Relaxed crystal structures

MoRe4C3 (P-6m2), relaxed in r2SCAN:
{"group": "P-6m2", "cell": {"a": 2.857, "c": 12.696}, "sites": [["Mo", "1c", "1/3", "2/3", 0], ["C", "2i", "2/3", "1/3", 0.1141], ["Re", "2h", "1/3", "2/3", 0.2218], ["Re", "2i", "2/3", "1/3", 0.3902], ["C", "1d", "1/3", "2/3", 0.5]]}

MoReOs6 (P-6m2), relaxed in r2SCAN:
{"group": "P-6m2", "cell": {"a": 5.502, "c": 4.35}, "sites": [["Mo", "1c", "1/3", "2/3", 0], ["Os", "3j", 0.8327, 0.1673, 0], ["Re", "1f", "2/3", "1/3", 0.5], ["Os", "3k", 0.1663, 0.8337, 0.5]]}

MoRe2Os5C2 (P-6m2), relaxed in r2SCAN:
{"group": "P-6m2", "cell": {"a": 2.798, "c": 18.507}, "sites": [["Mo", "1c", "1/3", "2/3", 0], ["C", "2i", "2/3", "1/3", 0.0789], ["Re", "2h", "1/3", "2/3", 0.1529], ["Os", "2i", "2/3", "1/3", 0.2681], ["Os", "2h", "1/3", "2/3", 0.3855], ["Os", "1f", "2/3", "1/3", 0.5]]}

WMoRe4C4 (P-6m2), relaxed in r2SCAN:
{"group": "P-6m2", "cell": {"a": 2.866, "c": 15.549}, "sites": [["Mo", "1c", "1/3", "2/3", 0], ["C", "2i", "2/3", "1/3", 0.093], ["Re", "2h", "1/3", "2/3", 0.181], ["Re", "2i", "2/3", "1/3", 0.3186], ["C", "2h", "1/3", "2/3", 0.4071], ["W", "1f", "2/3", "1/3", 0.5]]}

MoReOs8 (Amm2), relaxed in r2SCAN:
{"group": "Amm2", "cell": {"a": 4.34, "b": 13.775, "c": 4.759}, "sites": [["Mo", "2a", 0, 0, 0], ["Os", "4d", 0, 0.2012, 0.005], ["Os", "4d", 0, 0.3983, 0.0009], ["Re", "2b", 0.5, 0, 0.345], ["Os", "4e", 0.5, 0.1996, 0.3351], ["Os", "4e", 0.5, 0.3983, 0.3392]]}

MoOs8Ir (Amm2), relaxed in r2SCAN:
{"group": "Amm2", "cell": {"a": 4.337, "b": 13.751, "c": 4.749}, "sites": [["Mo", "2a", 0, 0, 0], ["Os", "4d", 0, 0.2021, 0.0039], ["Os", "4d", 0, 0.3992, -0.0003], ["Ir", "2b", 0.5, 0, 0.3392], ["Os", "4e", 0.5, 0.1986, 0.3356], ["Os", "4e", 0.5, 0.398, 0.3332]]}
